Relaxed structures from a DFT study of gaseous C2HF3; name: trifluoroethylene

They can include metastable forms and fragments. An ion may have rearranged or come apart. Learned potentials proposed many of the starting structures.

The neutral form of the molecule with SMILES FC=C(F)F (2 C, 3 F and 1 H atoms, singlet), relaxed in ωB97X-D3(BJ):
6
pbc="F F F"
F 0.626 -1.368 0.939
C 0.337 -0.103 0.599
C -0.303 0.16 -0.525
F -0.61 1.386 -0.906
F -0.71 -0.738 -1.396
H 0.659 0.662 1.289

The cation of the molecule with SMILES FC=C(F)F (2 C, 3 F and 1 H atoms, charge +1, doublet), relaxed in ωB97X-D3(BJ):
6
pbc="F F F"
F 0.592 -1.347 0.884
C 0.355 -0.123 0.627
C -0.332 0.176 -0.575
F -0.594 1.371 -0.883
F -0.707 -0.719 -1.378
H 0.684 0.643 1.327

The anion of the molecule with SMILES FC=C(F)F (2 C, 3 F and 1 H atoms, charge -1, doublet), relaxed in ωB97X-D3(BJ):
6
pbc="F F F"
F 0.568 -1.33 1.148
C 0.566 -0.091 0.462
C -0.57 0.083 -0.389
F -0.619 1.381 -0.897
F -0.63 -0.757 -1.513
H 0.685 0.714 1.189
